Relaxed structures: Immm Rb2PtS2(001) on Fm-3m Ar(100)

1 cell of Rb2PtS2(001) on 2 of Ar(100), with [100] along [011]; the film is strained by +0.8% and +0.5% in the plane and −0.3% along its normal. The learned potential PET-MAD placed the film on the substrate, for up to three pairs of terminations. DFT then relaxed up to 6 Å on each side of the interface, with the rest of the substrate held and the rest of the film rigid, and the same atoms of each slab alone.

The interface (14 Ar, 5 Pt, 10 Rb and 10 S atoms), relaxed in r2SCAN+rVV10:
39
Lattice="3.6603 0 0 0 7.3206 0 0 0 56" pbc="T T F"
Ar 3.604 3.652 7.032
Ar 3.604 7.312 7.032
Ar 1.801 1.823 9.771
Ar 1.801 5.484 9.771
Ar 0 0 12.499
Ar 0 3.66 12.499
Ar 1.83 1.83 15.088
Ar 1.83 5.49 15.088
Ar 0 0 17.676
Ar 0 3.66 17.676
Ar 1.757 1.634 20.35
Ar 1.867 5.316 20.489
Ar 3.466 3.189 23.064
Ar 1.225 7.116 23.761
Rb 1.481 4.128 26.048
Pt 1.473 0.452 27.643
S 3.303 1.97 27.641
S 3.303 6.252 27.659
Rb 1.467 4.098 29.608
Rb 3.292 0.44 30.669
S 1.461 2.574 32.584
Pt 3.291 4.097 32.586
S 1.461 5.621 32.587
Rb 3.291 0.437 34.454
Rb 1.461 4.097 35.599
Pt 1.461 0.437 37.468
S 3.292 1.961 37.469
S 3.291 6.234 37.467
Rb 1.461 4.098 39.336
Rb 3.291 0.437 40.481
S 1.461 2.574 42.349
Pt 3.291 4.097 42.35
S 1.461 5.621 42.351
Rb 3.292 0.436 44.24
Rb 1.454 4.097 45.322
Pt 1.455 0.438 47.275
S 3.284 1.96 47.277
S 3.287 6.236 47.279
Rb 1.461 4.1 48.915

The strained slab of Immm Rb2PtS2(001) alone (5 Pt, 10 Rb and 10 S atoms), relaxed in r2SCAN+rVV10:
25
Lattice="3.6603 0 0 0 7.3206 0 0 0 36" pbc="T T F"
Rb 1.453 4.08 6.58
Pt 1.452 0.417 8.178
S 3.282 1.935 8.186
S 3.282 6.219 8.189
Rb 1.451 4.075 10.142
Rb 3.279 0.413 11.206
S 1.448 2.549 13.11
Pt 3.278 4.072 13.111
S 1.448 5.596 13.113
Rb 3.278 0.412 14.98
Rb 1.448 4.072 16.125
Pt 1.448 0.412 17.994
S 3.279 1.936 17.995
S 3.278 6.209 17.992
Rb 1.448 4.073 19.862
Rb 3.278 0.412 21.007
S 1.448 2.549 22.875
Pt 3.278 4.072 22.876
S 1.448 5.596 22.877
Rb 3.279 0.411 24.766
Rb 1.441 4.072 25.847
Pt 1.442 0.413 27.8
S 3.272 1.935 27.803
S 3.274 6.211 27.804
Rb 1.448 4.075 29.441
